Relaxed structures: Fm-3m RbBr(100) on P43212 ZnP2(001)

1 cell of RbBr(100) on 1 of ZnP2(001), with [01-1] along [100]; the film is strained by +3.9% and +3.9% in the plane and −0.7% along its normal. The learned potential PET-MAD placed the film on the substrate, for up to three pairs of terminations. DFT then relaxed up to 6 Å on each side of the interface, with the rest of the substrate held and the rest of the film rigid, and the same atoms of each slab alone.

The interface (6 Br, 16 P, 6 Rb and 8 Zn atoms), relaxed in r2SCAN+rVV10:
36
Lattice="5.0366 0 0 0 5.0366 0 0 0 50.4" pbc="T T F"
P 3.63 1.012 7.011
Zn 2.032 4.403 7.419
P 0.034 0.035 8.406
P 2.632 2.392 8.361
P 0.971 1.59 9.604
Zn 4.339 3.268 9.751
Zn 1.743 0.681 11.604
P 3.431 4.037 11.758
P 2.56 2.422 12.986
P 4.995 4.94 12.951
P 4.124 1.519 14.18
Zn 0.775 3.2 14.334
Zn 3.2 0.775 16.195
P 1.519 4.124 16.349
P 2.422 2.56 17.543
P 4.94 4.995 17.578
P 4.04 3.426 18.778
Zn 0.685 1.74 18.926
Zn 3.275 4.332 20.794
P 1.585 0.975 20.94
P 0.025 0.058 22.141
P 2.439 2.601 22.188
Zn 4.343 1.928 23.386
P 0.981 3.585 23.427
Br 4.155 1.598 26.156
Rb 1.764 4.232 26.448
Rb 4.124 1.589 29.707
Br 1.595 4.099 29.786
Br 4.11 1.568 33.145
Rb 1.592 4.087 33.145
Rb 4.11 1.568 36.548
Br 1.592 4.087 36.548
Br 4.103 1.567 39.961
Rb 1.604 4.096 39.967
Rb 4.11 1.569 43.356
Br 1.59 4.085 43.359

The strained slab of Fm-3m RbBr(100) alone (6 Br and 6 Rb atoms), relaxed in r2SCAN+rVV10:
12
Lattice="5.0366 0 0 0 5.0366 0 0 0 30.24" pbc="T T F"
Br 4.118 1.592 6.598
Rb 1.606 4.106 6.604
Rb 4.108 1.558 9.994
Br 1.589 4.084 10
Br 4.102 1.55 13.428
Rb 1.583 4.068 13.428
Rb 4.102 1.55 16.831
Br 1.583 4.068 16.831
Br 4.094 1.548 20.243
Rb 1.595 4.077 20.25
Rb 4.102 1.55 23.638
Br 1.581 4.066 23.642
